Relaxed surfaces of LuSc2P3 (P-3m1)

Miller indices refer to the conventional cell with roughly a = 3.8 Å, c = 9.3 Å. A slab's termination, or an adsorbate's site, needn't be the most stable one. Unless it was free, the lattice is the bulk crystal's, which may come from another functional.

A (01-12) slab (5 Lu, 15 P and 10 Sc atoms), relaxed in r2SCAN:
30
Lattice="3.8088 0 0 0 11.4258 0 0 0 26.0921" pbc="T T F"
P 1.904 1.962 7.541
P 1.904 5.72 7.629
P 1.904 9.45 7.612
Lu 0 11.411 7.706
Sc 0 3.845 7.757
Sc 0 7.59 7.804
Lu 1.904 1.9 10.328
P 0 3.864 10.332
Sc 1.904 5.741 10.34
P 0 7.619 10.382
Sc 1.904 9.494 10.352
P 0 11.365 10.376
Lu 0 3.809 13.046
P 1.904 5.771 13.02
Sc 0 7.647 13.044
P 1.904 9.522 13.046
Sc 0 11.397 13.048
P 1.904 1.847 13.072
P 0 -0.001 15.711
P 0 7.679 15.716
Sc 1.904 9.55 15.74
Sc 1.904 1.877 15.753
P 0 3.754 15.76
Lu 1.904 5.718 15.764
Sc 0 0.028 18.288
Sc 0 3.773 18.335
Lu 0 7.632 18.386
P 1.904 1.897 18.463
P 1.904 9.594 18.48
P 1.904 5.656 18.551
